Relaxed point defects in Cu6Zn3Sn3Se4S8 (Cm)

Each is one defect in a periodic cell, named by the atoms that it adds and removes. Nearby atoms may have rearranged, and its site needn't be the most stable one. Unless it was free, the lattice is the bulk crystal's, which may come from another functional.

Mn in place of one Cu atom (Cu23MnS32Se16Sn12Zn12, charge +2, atomic moments summing to 3.6 μB), loosely relaxed in r2SCAN:
96
Lattice="7.7995 -7.7428 -0.0052 7.7995 7.7428 -0.0052 3.8983 0 16.5707" pbc="T T T"
Cu 11.704 -2.054 -0.007
Cu 11.704 2.052 -0.001
Se 7.883 -3.869 1.294
Se 3.984 0.007 1.292
Se 11.783 -0.001 1.294
Se 7.883 3.874 1.294
S 11.645 -3.874 1.368
S 7.743 0.001 1.37
S 15.546 0.001 1.363
S 11.644 3.878 1.371
Sn 5.836 -3.869 2.798
Zn 9.8 -3.87 2.828
Sn 1.937 0 2.798
Zn 5.898 0.002 2.83
Sn 9.732 0.001 2.796
Zn 13.702 0 2.826
Sn 5.835 3.871 2.798
Zn 9.798 3.872 2.83
S 9.748 -5.753 4.244
S 9.744 -1.988 4.246
S 5.846 -1.88 4.247
S 13.649 -1.881 4.243
S 5.85 1.885 4.249
S 13.645 1.884 4.242
S 9.743 1.989 4.246
S 9.745 5.757 4.244
Cu 7.799 -5.805 5.415
Cu 3.898 -1.931 5.419
Cu 7.796 -1.926 5.423
Cu 11.699 -1.931 5.415
Cu 3.9 1.943 5.421
Cu 7.799 1.938 5.428
Cu 11.696 1.94 5.416
Cu 7.8 5.806 5.424
Se 7.704 -3.869 6.856
Se 11.791 -3.866 6.871
Se 3.823 0.004 6.858
Se 7.876 0.003 6.885
Se 11.583 0.004 6.855
Se 15.677 0.004 6.868
Se 7.7 3.874 6.872
Se 11.759 3.878 6.867
Zn 5.835 -3.816 8.433
Sn 9.744 -3.808 8.362
Sn 13.617 -0.058 8.353
Sn 5.839 0.007 8.408
Sn 9.726 3.866 8.407
Zn 9.772 7.692 8.432
Zn 13.656 -3.884 8.481
Zn 9.741 0.015 8.482
S 9.843 -5.843 9.799
S 13.569 1.976 9.797
S 5.848 -1.974 9.878
S 13.644 -1.984 9.877
S 9.76 -1.88 9.878
S 9.744 1.897 9.881
S 5.858 1.977 9.882
S 9.751 5.85 9.876
Cu 11.731 -5.704 11.109
Cu 11.695 -2.04 11.085
Cu 7.803 -1.792 11.053
Cu 15.591 -1.847 11.068
Cu 7.795 1.832 11.084
Mn 15.605 1.831 11.09
Cu 11.67 2.039 11.104
Cu 11.693 5.702 11.077
Se 3.986 -0.004 12.41
Se 11.778 -0.002 12.413
Se 7.877 3.869 12.409
S 11.648 -3.865 12.459
Se 7.876 -3.786 12.479
S 15.546 -0.086 12.545
S 7.743 0.007 12.457
S 11.63 3.877 12.451
Sn 13.627 -3.876 13.903
Zn 5.919 0.004 13.937
Sn 9.715 0.003 13.905
Zn 9.798 3.864 13.937
Sn 13.569 3.874 13.935
Zn 9.864 -3.865 13.975
Zn 13.653 -0.012 13.994
Sn 17.582 -0.009 13.952
S 9.756 -5.75 15.371
S 9.753 -1.978 15.359
S 5.859 -1.878 15.357
S 13.654 -1.902 15.368
S 5.856 1.883 15.352
S 13.656 1.888 15.37
S 9.755 1.987 15.351
S 9.755 5.742 15.366
Cu 11.708 -5.92 16.561
Cu 7.799 -2.046 16.563
Cu 11.697 -1.821 16.561
Cu 11.693 1.822 16.561
Cu 7.802 2.055 16.551
Cu 11.706 5.922 16.558

Mn in place of one Cu atom (Cu23MnS32Se16Sn12Zn12, atomic moments summing to 3.8 μB), loosely relaxed in r2SCAN:
96
Lattice="7.7995 -7.7428 -0.0052 7.7995 7.7428 -0.0052 3.8983 0 16.5707" pbc="T T T"
Se 7.955 -3.876 1.253
S 11.623 -3.871 1.341
Se 4.004 0.004 1.271
Se 11.787 -0.003 1.272
S 15.536 -0.003 1.343
Se 7.903 3.868 1.273
S 11.524 3.872 1.292
S 7.743 -0.001 1.36
Sn 5.794 -3.831 2.721
Sn 1.949 -0.058 2.743
Zn 9.809 -3.825 2.795
Zn 13.697 -0.051 2.808
Zn 5.911 0 2.84
Sn 9.736 0.008 2.784
Sn 5.833 3.857 2.768
Zn 9.777 3.864 2.824
S 9.836 -5.77 4.181
S 9.757 -1.982 4.249
S 13.65 -1.895 4.25
S 13.594 1.82 4.238
S 5.849 -1.829 4.286
S 5.849 1.876 4.253
S 9.748 1.988 4.253
S 9.752 5.744 4.254
Cu 3.898 -1.927 5.427
Cu 7.807 -1.905 5.405
Cu 11.705 -1.933 5.418
Cu 7.801 1.934 5.421
Cu 7.805 5.781 5.407
Mn 7.809 -5.844 5.485
Cu 3.929 1.933 5.467
Cu 11.673 1.929 5.462
Se 11.787 -3.864 6.883
Se 3.796 -0.005 6.9
Se 7.892 0.009 6.892
Se 11.59 -0.015 6.884
Se 7.705 3.86 6.871
Se 11.782 3.878 6.886
Se 7.71 -3.79 6.952
Se 15.69 -0.11 6.994
Sn 5.844 0.007 8.415
Sn 9.733 3.862 8.413
Sn 9.785 -3.876 8.457
Zn 13.662 -3.875 8.478
Zn 9.744 0.001 8.492
Sn 13.581 -0.001 8.457
Zn 13.602 3.879 8.527
Zn 9.815 7.732 8.556
S 9.748 -5.852 9.914
S 5.847 -1.966 9.894
S 13.647 -1.99 9.888
S 9.75 -1.892 9.893
S 9.75 1.89 9.885
S 5.853 1.986 9.884
S 13.653 1.985 9.901
S 9.753 5.827 9.902
Cu 11.709 -5.696 11.09
Cu 11.693 -2.042 11.093
Cu 7.795 -1.825 11.088
Cu 15.592 -1.836 11.086
Cu 7.794 1.832 11.086
Cu 15.591 1.836 11.107
Cu 11.69 2.044 11.09
Cu 11.697 5.7 11.096
Se 7.876 -3.863 12.415
Se 3.976 0.002 12.407
Se 11.775 0 12.403
S 15.541 -0.007 12.449
Se 7.875 3.868 12.412
S 11.642 -3.872 12.463
S 7.742 0.002 12.451
S 11.641 3.87 12.46
Zn 9.809 -3.877 13.94
Sn 13.619 -3.873 13.908
Zn 5.911 0 13.924
Sn 9.715 -0.007 13.901
Zn 13.709 -0.007 13.921
Sn 17.518 -0.001 13.895
Zn 9.808 3.867 13.936
Sn 13.615 3.869 13.908
S 9.756 -1.991 15.348
S 5.843 -1.873 15.331
S 13.656 -1.878 15.331
S 5.858 1.873 15.335
S 13.644 1.87 15.325
S 9.757 1.983 15.344
S 9.752 5.753 15.341
S 9.753 -5.76 15.35
Cu 11.704 -5.924 16.539
Cu 15.597 -2.051 16.536
Cu 7.788 -2.04 16.531
Cu 11.705 -1.821 16.546
Cu 11.701 1.816 16.543
Cu 15.588 2.044 16.522
Cu 7.8 2.056 16.536
Cu 11.696 5.919 16.541

Mn in place of one Cu atom (Cu23MnS32Se16Sn12Zn12, charge +1, atomic moments summing to 4.5 μB), loosely relaxed in r2SCAN:
96
Lattice="7.7995 -7.7428 -0.0052 7.7995 7.7428 -0.0052 3.8983 0 16.5707" pbc="T T T"
Cu 7.806 -5.919 0.003
Cu 11.698 -2.054 0.007
Cu 3.897 -2.046 0.008
Cu 7.794 -1.818 0.002
Cu 7.79 1.82 0.004
Cu 11.698 2.055 0.011
Cu 7.804 5.923 -0.001
Se 7.877 -3.869 1.303
Se 3.977 0.007 1.301
Se 11.775 0 1.303
Se 7.876 3.873 1.303
S 11.64 -3.876 1.379
S 7.738 0 1.382
S 15.542 0.001 1.374
S 11.639 3.878 1.383
Sn 5.83 -3.87 2.812
Zn 9.794 -3.872 2.835
Sn 1.931 -0.003 2.81
Zn 5.892 0 2.838
Sn 9.725 -0.001 2.809
Zn 13.696 -0.002 2.832
Sn 5.828 3.869 2.811
Zn 9.792 3.87 2.838
S 9.741 -5.757 4.249
S 13.642 -1.884 4.249
S 13.638 1.882 4.248
S 9.739 -1.989 4.251
S 5.84 -1.882 4.255
S 5.843 1.883 4.256
S 9.738 1.987 4.253
S 9.74 5.754 4.251
Cu 7.793 -5.805 5.418
Cu 3.892 -1.931 5.424
Cu 7.79 -1.926 5.427
Cu 11.693 -1.932 5.419
Cu 3.894 1.941 5.424
Cu 7.793 1.939 5.431
Cu 11.69 1.941 5.419
Cu 7.794 5.806 5.428
Se 7.69 -3.87 6.862
Se 11.786 -3.869 6.874
Se 3.811 0.003 6.865
Se 7.871 0.004 6.889
Se 11.577 0.005 6.859
Se 15.677 0.004 6.873
Se 7.694 3.873 6.877
Se 11.754 3.877 6.874
Sn 9.738 -3.807 8.36
Sn 13.612 -0.06 8.355
Sn 5.83 0.01 8.411
Sn 9.72 3.863 8.409
Zn 13.625 3.928 8.438
Zn 9.765 7.691 8.444
Zn 13.65 -3.883 8.48
Zn 9.736 0.017 8.481
S 9.83 -5.841 9.811
S 13.567 1.974 9.808
S 5.841 -1.971 9.886
S 13.637 -1.987 9.884
S 9.753 -1.877 9.885
S 9.74 1.896 9.889
S 5.846 1.979 9.89
S 9.745 5.845 9.883
Cu 11.719 -5.7 11.122
Cu 11.689 -2.038 11.095
Cu 7.797 -1.787 11.06
Cu 15.586 -1.844 11.073
Cu 7.787 1.834 11.092
Mn 15.597 1.83 11.113
Cu 11.666 2.044 11.115
Cu 11.687 5.703 11.085
Se 3.978 -0.005 12.418
Se 11.772 -0.002 12.423
Se 7.87 3.87 12.416
S 11.639 -3.862 12.473
Se 7.872 -3.783 12.494
S 7.735 0.009 12.468
S 11.624 3.881 12.462
S 15.539 -0.091 12.558
Sn 13.621 -3.876 13.916
Zn 5.91 0.004 13.947
Sn 9.705 0.004 13.919
Zn 9.791 3.866 13.946
Zn 9.86 -3.864 13.996
Zn 13.645 -0.015 14.006
Sn 17.574 -0.01 13.969
Sn 13.559 3.874 13.953
S 9.75 -5.751 15.386
S 9.747 -1.975 15.372
S 5.856 -1.877 15.37
S 13.649 -1.904 15.38
S 5.851 1.882 15.363
S 13.65 1.885 15.381
S 9.751 1.989 15.361
S 9.749 5.74 15.379
Cu 7.797 2.056 16.562

Ti in place of one Cu atom (Cu23S32Se16Sn12TiZn12, charge +1, atomic moments summing to 1.6 μB), loosely relaxed in r2SCAN:
96
Lattice="7.7995 -7.7428 -0.0052 7.7995 7.7428 -0.0052 3.8983 0 16.5707" pbc="T T T"
Cu 7.816 -5.917 0.001
Cu 11.704 -2.056 0.002
Cu 3.902 -2.044 0.002
Cu 7.793 1.817 -0.005
Cu 11.703 2.054 0
Cu 7.812 5.924 0.009
Se 7.883 -3.863 1.295
Se 3.984 0.011 1.297
Se 11.784 -0.001 1.296
Se 7.884 3.867 1.298
S 11.643 -3.878 1.374
S 7.743 -0.002 1.373
S 15.551 0.006 1.373
S 11.644 3.877 1.372
Sn 5.836 -3.868 2.801
Zn 9.796 -3.877 2.83
Sn 1.939 -0.005 2.806
Zn 5.9 -0.002 2.833
Sn 9.731 -0.004 2.797
Zn 13.704 0.001 2.828
Sn 5.834 3.868 2.802
Zn 9.8 3.868 2.832
S 9.746 -5.759 4.245
S 9.739 -1.991 4.239
S 5.846 -1.883 4.247
S 13.653 -1.884 4.238
S 5.85 1.882 4.249
S 13.646 1.885 4.242
S 9.742 1.985 4.242
S 9.746 5.751 4.243
Cu 7.798 -5.806 5.415
Cu 3.898 -1.935 5.416
Cu 7.795 -1.926 5.423
Cu 11.698 -1.935 5.396
Cu 3.899 1.944 5.415
Cu 7.8 1.937 5.423
Cu 11.696 1.939 5.408
Cu 7.801 5.803 5.423
Se 11.563 -0.003 6.83
Se 7.712 -3.868 6.855
Se 11.81 -3.863 6.855
Se 3.821 0.002 6.851
Se 7.867 0.005 6.885
Se 15.664 -0.001 6.862
Se 7.712 3.87 6.873
Se 11.763 3.874 6.867
Sn 9.766 -3.815 8.343
Sn 13.595 -0.057 8.328
Zn 5.842 -3.798 8.423
Sn 5.83 0.012 8.406
Sn 9.733 3.859 8.404
Zn 9.764 7.67 8.411
Zn 13.665 -3.883 8.476
Zn 9.738 0.014 8.475
S 9.845 -5.861 9.791
S 13.559 1.977 9.791
S 5.841 -1.97 9.878
S 13.644 -1.984 9.863
S 9.766 -1.878 9.868
S 9.751 1.892 9.881
S 5.85 1.979 9.884
S 9.753 5.845 9.87
Cu 7.809 -1.77 11.031
Cu 11.725 -5.715 11.114
Cu 11.701 -2.044 11.074
Cu 15.588 -1.843 11.062
Cu 7.795 1.834 11.079
Ti 15.597 1.856 11.096
Cu 11.67 2.05 11.113
Cu 11.689 5.703 11.088
Se 3.982 -0.007 12.426
Se 11.776 -0.004 12.409
Se 7.878 3.875 12.406
S 11.648 -3.866 12.458
Se 7.876 -3.759 12.483
S 15.539 -0.091 12.539
S 7.742 0.007 12.458
S 11.636 3.88 12.464
Sn 13.628 -3.872 13.902
Zn 5.92 0.005 13.945
Sn 9.713 0.002 13.903
Zn 9.801 3.868 13.939
Zn 9.876 -3.867 13.986
Zn 13.635 -0.006 14.002
Sn 17.571 -0.019 13.974
Sn 13.579 3.886 13.954
S 9.755 1.986 15.348
S 9.761 -5.745 15.383
S 9.75 -1.978 15.359
S 5.858 -1.864 15.376
S 13.659 -1.9 15.365
S 5.858 1.888 15.352
S 13.652 1.887 15.376
S 9.761 5.728 15.387
Cu 11.7 -1.817 16.559
Cu 7.804 2.058 16.554

Ti in place of one Cu atom (Cu23S32Se16Sn12TiZn12, charge -1), loosely relaxed in r2SCAN:
96
Lattice="7.7995 -7.7428 -0.0052 7.7995 7.7428 -0.0052 3.8983 0 16.5707" pbc="T T T"
Cu 7.883 -5.924 0.026
Cu 3.912 2.045 0.001
Cu 7.932 5.897 0.034
Se 7.964 -3.85 1.318
Se 4.01 -0.022 1.288
Se 11.795 -0.014 1.282
Se 7.957 3.813 1.317
S 11.654 -3.895 1.389
S 7.784 -0.022 1.381
S 15.591 -0.014 1.372
S 11.693 3.84 1.365
Sn 5.887 -3.902 2.786
Sn 1.967 -0.025 2.81
Zn 5.924 -0.025 2.824
Sn 9.773 -0.024 2.82
Zn 13.724 -0.023 2.814
Sn 5.872 3.848 2.777
Zn 9.874 3.795 2.833
Zn 9.85 -3.855 2.888
S 9.781 -5.772 4.24
S 5.904 -1.908 4.238
S 13.665 -1.912 4.221
S 5.896 1.86 4.236
S 13.684 1.86 4.235
S 9.823 5.699 4.197
S 9.84 -1.973 4.314
S 9.833 1.941 4.285
Cu 7.842 5.664 5.305
Cu 7.824 -5.881 5.422
Cu 7.85 -1.979 5.428
Cu 3.951 -1.917 5.395
Cu 3.938 1.92 5.391
Cu 7.853 1.868 5.405
Cu 11.801 -1.809 5.545
Cu 11.779 1.855 5.496
Se 15.828 -0.158 6.69
Se 11.751 -3.881 6.812
Se 7.698 3.804 6.832
Se 11.732 3.892 6.827
Se 7.655 -3.928 6.868
Se 3.929 0.006 6.851
Se 7.996 -0.04 6.894
Se 11.912 0.053 7.085
Sn 9.734 -3.813 8.341
Zn 9.807 7.667 8.334
Zn 5.769 -3.622 8.41
Sn 5.937 0.077 8.403
Zn 5.823 3.811 8.407
Sn 9.706 3.871 8.391
Zn 9.93 0.017 8.466
Sn 14.091 0.032 8.642
S 9.687 -5.869 9.777
S 13.588 -2.153 9.798
S 9.733 -1.894 9.865
S 5.826 -1.839 9.89
S 9.601 1.894 9.868
S 5.759 1.998 9.887
S 9.757 5.857 9.858
S 13.165 2.578 10.066
Ti 15.153 1.784 10.666
Cu 11.68 -2.049 11.041
Cu 15.547 -1.922 10.962
Cu 11.594 -5.742 11.116
Cu 7.787 -1.854 11.083
Cu 7.681 1.846 11.125
Cu 11.662 5.802 11.137
Cu 11.319 2.132 11.299
S 15.031 0.054 12.03
Se 7.906 -3.959 12.379
S 11.622 -3.859 12.442
Se 11.643 0.002 12.377
Se 3.875 0.037 12.503
S 7.66 -0.019 12.458
Se 7.901 3.901 12.456
S 11.54 3.999 12.569
Sn 13.605 -3.883 13.878
Zn 5.808 -0.005 13.928
Sn 9.624 -0.019 13.907
Zn 13.561 0.001 13.903
Sn 13.589 3.857 13.884
Zn 9.859 -3.946 13.996
Sn 17.229 -0.076 13.97
Zn 9.765 3.912 14.098
S 9.775 -2.004 15.337
S 5.921 -1.915 15.336
S 13.685 -1.876 15.311
S 5.891 1.888 15.347
S 13.686 1.863 15.324
S 9.847 -5.723 15.437
S 9.766 1.939 15.376
S 9.848 5.665 15.551
Cu 11.73 -1.821 16.531
Cu 11.732 1.783 16.547
Cu 15.647 2.03 16.518
Cu 7.842 -2.086 16.566
Cu 15.611 -2.075 16.56

Ti in place of one Cu atom (Cu23S32Se16Sn12TiZn12, charge -3), relaxed in r2SCAN:
96
Lattice="7.7995 -7.7428 -0.0052 7.7995 7.7428 -0.0052 3.8983 0 16.5707" pbc="T T T"
Cu 7.735 -1.867 0.047
Cu 3.787 -1.824 0.031
Cu 7.761 -5.935 0.051
Cu 3.807 2.014 0.052
S 11.418 3.93 1.045
S 15.416 -0.129 1.23
Se 7.837 3.829 1.234
S 11.634 -3.808 1.291
Se 11.711 0.047 1.288
Se 7.82 -3.893 1.357
S 7.66 0.005 1.371
Se 3.716 0.087 1.509
Zn 9.775 -3.644 2.708
Zn 9.83 3.846 2.665
Zn 13.679 -0.106 2.756
Zn 5.759 0.022 2.843
Sn 9.657 0.087 2.792
Sn 5.802 3.847 2.766
Sn 5.538 -3.921 2.875
Sn 1.531 0.049 3.09
S 13.638 -1.951 4.242
S 9.779 -1.851 4.237
S 9.896 2.04 4.225
S 9.813 5.558 4.166
S 5.922 -1.734 4.287
S 6.007 1.908 4.261
S 10.23 -5.1 4.433
S 13.892 1.524 4.416
Ti 8.277 -5.998 5.142
Cu 3.941 -1.903 5.341
Cu 7.845 5.634 5.316
Cu 7.845 -1.944 5.437
Cu 7.962 1.945 5.432
Cu 11.721 -1.826 5.467
Cu 11.858 1.885 5.455
Cu 4.245 2.04 5.645
Se 16.203 -0.096 6.596
Se 7.712 -3.965 6.831
Se 11.823 3.909 6.838
Se 3.932 0.015 6.874
Se 8.025 -0.004 6.913
Se 7.689 3.858 6.944
Se 11.903 -3.729 7.017
Se 11.688 0.033 6.984
Sn 9.771 -3.883 8.391
Sn 5.951 -0.004 8.399
Sn 9.785 3.861 8.39
Zn 2.133 0.009 8.507
Zn 9.868 0.005 8.526
Sn 13.925 -0.049 8.459
Zn 13.628 3.819 8.499
Zn 13.705 -3.831 8.664
S 9.726 -5.85 9.877
S 5.849 -1.992 9.854
S 9.693 -1.927 9.883
S 5.839 1.937 9.915
S 9.734 1.913 9.905
S 9.736 5.851 9.865
S 13.58 2.053 9.955
S 13.567 -2.054 10.077
Cu 11.67 -5.689 11.092
Cu 11.576 -2.097 11.148
Cu 7.759 -1.85 11.102
Cu 15.59 -1.841 11.095
Cu 7.788 1.827 11.097
Cu 15.559 1.848 11.066
Cu 11.649 2.076 11.134
Cu 11.691 5.691 11.064
Se 7.867 -3.87 12.447
Se 3.931 -0.001 12.37
S 7.716 -0.008 12.449
Se 11.694 -0.01 12.379
S 15.52 0.009 12.428
Se 7.844 3.852 12.434
S 11.558 -3.909 12.534
S 11.584 3.902 12.494
Sn 13.573 -3.883 13.928
Zn 5.858 0.034 13.886
Sn 9.673 -0.01 13.932
Zn 13.654 -0.031 13.862
Sn 17.486 0.015 13.89
Sn 13.584 3.885 13.912
Zn 9.743 -3.85 14.027
Zn 9.75 3.839 13.953
S 13.576 -1.868 15.33
S 5.78 -1.825 15.284
S 13.557 1.834 15.265
S 9.665 5.752 15.298
S 9.717 -5.771 15.368
S 9.67 -1.943 15.421
S 5.791 1.866 15.352
S 9.657 1.965 15.376
Cu 11.639 5.827 16.449
Cu 15.535 -1.985 16.517
Cu 11.638 1.781 16.522
Cu 15.521 2.031 16.451

Ti in place of one Cu atom (Cu23S32Se16Sn12TiZn12, charge -2, atomic moments summing to 0.8 μB), loosely relaxed in r2SCAN:
96
Lattice="7.7995 -7.7428 -0.0052 7.7995 7.7428 -0.0052 3.8983 0 16.5707" pbc="T T T"
Cu 7.889 -5.919 0.029
Cu 3.952 -2.079 -0.002
Cu 11.698 -2.069 -0.003
Cu 3.91 2.045 0.008
Cu 7.916 5.909 0.055
Se 7.964 -3.843 1.323
Se 4.014 -0.018 1.305
Se 11.797 -0.01 1.293
Se 7.955 3.811 1.319
S 11.655 -3.892 1.395
S 7.779 -0.025 1.389
S 15.583 0 1.39
S 11.697 3.841 1.362
Sn 5.887 -3.903 2.784
Sn 1.965 -0.025 2.815
Zn 5.927 -0.025 2.83
Sn 9.771 -0.027 2.821
Zn 13.721 -0.021 2.822
Sn 5.877 3.848 2.776
Zn 9.877 3.794 2.829
Zn 9.852 -3.852 2.89
S 9.784 -5.765 4.244
S 5.906 -1.912 4.239
S 13.668 -1.915 4.222
S 5.899 1.861 4.241
S 13.683 1.864 4.243
S 9.826 5.691 4.198
S 9.844 -1.976 4.322
S 9.834 1.943 4.286
Cu 7.845 5.654 5.305
Cu 7.829 -5.873 5.423
Cu 7.851 -1.986 5.43
Cu 3.955 -1.935 5.397
Cu 3.941 1.915 5.391
Cu 7.856 1.868 5.406
Cu 11.806 -1.819 5.549
Cu 11.777 1.854 5.498
Se 15.818 -0.158 6.673
Se 11.752 -3.886 6.815
Se 3.938 -0.006 6.839
Se 7.698 3.802 6.836
Se 11.73 3.886 6.837
Se 7.661 -3.927 6.878
Se 7.985 -0.044 6.885
Se 11.921 0.048 7.079
Zn 9.803 7.668 8.306
Sn 9.74 -3.813 8.354
Zn 5.77 -3.629 8.42
Zn 9.929 0.02 8.437
Sn 5.934 0.069 8.415
Zn 5.821 3.808 8.41
Sn 9.707 3.878 8.407
Sn 14.096 0.039 8.659
S 9.722 -5.895 9.736
S 13.584 -2.162 9.804
S 9.733 -1.87 9.85
S 9.592 1.881 9.846
S 9.743 5.876 9.849
S 5.817 -1.844 9.9
S 5.765 1.998 9.889
S 13.176 2.584 10.081
Ti 15.199 1.808 10.673
Cu 11.671 -2.045 11.035
Cu 15.541 -1.919 10.977
Cu 11.595 -5.749 11.11
Cu 7.79 -1.865 11.08
Cu 7.686 1.841 11.132
Cu 11.645 5.803 11.139
Cu 11.304 2.126 11.282
S 15.02 0.056 12.034
Se 8.021 -4.011 12.284
S 11.605 -3.86 12.422
Se 11.646 0.002 12.375
Se 3.897 0.039 12.502
S 7.658 -0.03 12.459
Se 7.91 3.898 12.455
S 11.428 3.994 12.539
Sn 13.586 3.898 13.84
Sn 13.596 -3.881 13.855
Sn 9.628 -0.022 13.901
Zn 13.561 0.014 13.914
Zn 9.859 -3.959 13.972
Sn 17.241 -0.075 13.964
Zn 5.813 -0.002 13.951
Zn 9.747 3.916 14.116
S 9.775 -2.016 15.328
S 13.681 -1.876 15.307
S 13.677 1.836 15.345
S 5.894 1.897 15.35
S 9.852 -5.714 15.445
S 5.911 -1.844 15.396
S 9.758 1.933 15.385
S 9.837 5.665 15.574
Cu 11.728 -1.817 16.524
Cu 11.727 1.779 16.544
Cu 15.643 2.031 16.509

Ti in place of one Cu atom (Cu23S32Se16Sn12TiZn12, atomic moments summing to 0.8 μB), loosely relaxed in r2SCAN:
96
Lattice="7.7995 -7.7428 -0.0052 7.7995 7.7428 -0.0052 3.8983 0 16.5707" pbc="T T T"
Cu 3.82 -1.938 0.108
Cu 3.841 1.968 0.057
S 15.423 -0.132 1.223
Se 11.667 0.001 1.236
Se 7.915 -3.918 1.273
S 11.675 -3.855 1.316
Se 7.882 3.812 1.255
S 11.66 3.856 1.313
S 7.624 -0.03 1.372
Se 3.672 0.039 1.523
Sn 5.838 -3.821 2.738
Zn 13.631 -0.078 2.669
Zn 9.855 -3.645 2.751
Zn 5.717 0.015 2.82
Sn 9.634 0.071 2.763
Zn 9.812 3.832 2.768
Sn 5.847 3.853 2.782
Sn 1.493 0.028 3.123
S 13.685 1.855 4.132
S 5.844 -1.892 4.243
S 9.733 -1.853 4.241
S 13.629 -1.89 4.208
S 9.821 1.995 4.243
S 9.767 5.564 4.245
S 5.956 1.883 4.259
S 10.152 -5.148 4.467
Ti 8.174 -5.964 5.142
Cu 7.784 -1.984 5.425
Cu 3.898 -1.945 5.401
Cu 11.699 -1.864 5.408
Cu 7.898 1.923 5.443
Cu 11.788 1.945 5.412
Cu 7.793 5.694 5.365
Cu 4.191 2.042 5.641
Se 7.696 -3.958 6.848
Se 3.865 -0.001 6.843
Se 15.765 -0.099 6.853
Se 7.927 -0.041 6.875
Se 11.645 0.039 6.874
Se 7.69 3.838 6.916
Se 11.802 3.879 6.883
Se 11.88 -3.727 7.001
Sn 9.761 -3.897 8.403
Sn 5.884 -0.012 8.413
Sn 13.671 0.018 8.44
Sn 9.753 3.845 8.402
Zn 2.076 -0.03 8.498
Zn 9.79 -0.019 8.484
Zn 13.637 3.847 8.488
Zn 13.714 -3.857 8.606
S 9.755 -5.879 9.863
S 5.857 -1.995 9.868
S 9.738 -1.92 9.865
S 13.678 -1.937 9.933
S 5.852 1.943 9.908
S 9.753 1.873 9.874
S 13.659 1.986 9.903
S 9.761 5.828 9.867
Cu 11.685 -5.715 11.099
Cu 11.685 -2.044 11.078
Cu 7.793 -1.844 11.083
Cu 15.631 -1.833 11.11
Cu 7.81 1.796 11.087
Cu 15.614 1.812 11.081
Cu 11.693 2.029 11.088
Cu 11.703 5.68 11.081
Se 7.867 -3.885 12.397
S 11.609 -3.875 12.449
Se 3.974 -0.02 12.404
Se 11.748 -0.012 12.415
Se 7.851 3.845 12.389
S 7.73 -0.025 12.461
S 15.538 -0.003 12.464
S 11.615 3.854 12.453
Zn 9.776 -3.856 13.945
Sn 13.591 -3.908 13.89
Zn 5.897 -0.023 13.941
Sn 9.691 -0.022 13.925
Zn 13.693 -0.023 13.93
Sn 17.517 -0.015 13.896
Zn 9.768 3.816 13.927
Sn 13.601 3.86 13.887
S 9.742 -5.758 15.326
S 5.846 -1.909 15.342
S 13.605 -1.913 15.326
S 13.61 1.87 15.329
S 9.699 5.714 15.293
S 9.676 -1.983 15.39
S 5.832 1.86 15.35
S 9.682 1.952 15.37
Cu 11.687 -5.999 16.54
Cu 15.562 -2.053 16.5
Cu 11.656 -1.845 16.544
Cu 11.651 1.761 16.529
Cu 15.577 2.048 16.489
Cu 11.668 5.81 16.452

Ti in place of one Cu atom (Cu23S32Se16Sn12TiZn12, charge +2, atomic moments summing to 0.8 μB), loosely relaxed in r2SCAN:
96
Lattice="7.7995 -7.7428 -0.0052 7.7995 7.7428 -0.0052 3.8983 0 16.5707" pbc="T T T"
Cu 7.821 -5.917 0.004
Cu 11.705 -2.059 0.008
Cu 3.901 -2.039 0.011
Cu 7.79 1.818 -0.001
Cu 11.706 2.055 0.018
Cu 7.814 5.919 0.002
Se 7.886 -3.865 1.294
Se 3.987 0.013 1.292
Se 11.785 -0.003 1.295
Se 7.884 3.869 1.295
S 11.643 -3.88 1.371
S 7.741 -0.006 1.367
S 15.55 0 1.366
S 11.644 3.882 1.377
Sn 5.837 -3.866 2.801
Zn 9.8 -3.873 2.83
Sn 1.941 -0.005 2.799
Zn 5.9 -0.001 2.832
Sn 9.729 -0.002 2.795
Zn 13.705 -0.002 2.826
Sn 5.832 3.867 2.799
Zn 9.799 3.869 2.833
S 9.748 -5.759 4.242
S 9.74 -1.989 4.243
S 5.845 -1.882 4.249
S 13.651 -1.886 4.239
S 5.852 1.882 4.248
S 13.644 1.885 4.238
S 9.741 1.984 4.243
S 9.747 5.753 4.245
Cu 7.798 -5.802 5.401
Cu 3.897 -1.931 5.417
Cu 7.793 -1.922 5.42
Cu 11.699 -1.933 5.399
Cu 3.902 1.945 5.41
Cu 7.799 1.937 5.422
Cu 11.693 1.94 5.402
Cu 7.802 5.799 5.417
Se 7.706 -3.872 6.85
Se 11.57 0.004 6.839
Se 15.674 0.003 6.849
Se 11.804 -3.868 6.859
Se 3.817 0.008 6.854
Se 7.872 0.006 6.887
Se 7.708 3.868 6.872
Se 11.761 3.872 6.865
Sn 9.757 -3.773 8.324
Sn 13.61 -0.098 8.31
Zn 5.837 -3.779 8.413
Sn 5.836 0.011 8.399
Sn 9.727 3.862 8.398
Zn 9.762 7.656 8.404
Zn 13.666 -3.892 8.476
Zn 9.736 0.022 8.479
S 9.788 -5.843 9.793
S 13.606 1.963 9.79
S 5.844 -1.971 9.881
S 13.647 -1.989 9.875
S 9.765 -1.875 9.88
S 9.76 1.897 9.888
S 5.832 1.975 9.891
S 9.755 5.849 9.872
Cu 7.808 -1.801 11.046
Cu 11.691 -5.72 11.108
Cu 11.701 -2.045 11.079
Cu 15.595 -1.785 11.076
Cu 7.791 1.84 11.083
Ti 15.595 1.827 11.093
Cu 11.694 2.039 11.105
Cu 11.691 5.703 11.079
Se 3.988 -0.01 12.416
S 7.745 -0.006 12.448
Se 11.777 -0.009 12.409
Se 7.879 3.905 12.392
S 11.621 3.878 12.446
S 11.644 -3.869 12.452
Se 7.88 -3.842 12.484
S 15.552 -0.029 12.56
Sn 13.627 -3.871 13.904
Zn 5.929 0.012 13.941
Sn 9.711 0.003 13.909
Zn 9.791 3.865 13.94
Zn 9.914 -3.872 14.01
Zn 13.603 -0.004 14.023
Sn 17.618 -0.014 13.997
Sn 13.533 3.882 13.964
S 5.859 1.89 15.349
S 9.754 1.986 15.347
S 9.758 -5.748 15.393
S 9.744 -1.979 15.355
S 5.867 -1.868 15.366
S 13.661 -1.9 15.367
S 13.659 1.892 15.384
S 9.756 5.732 15.384
Cu 11.695 -1.823 16.558
Cu 7.803 2.058 16.552
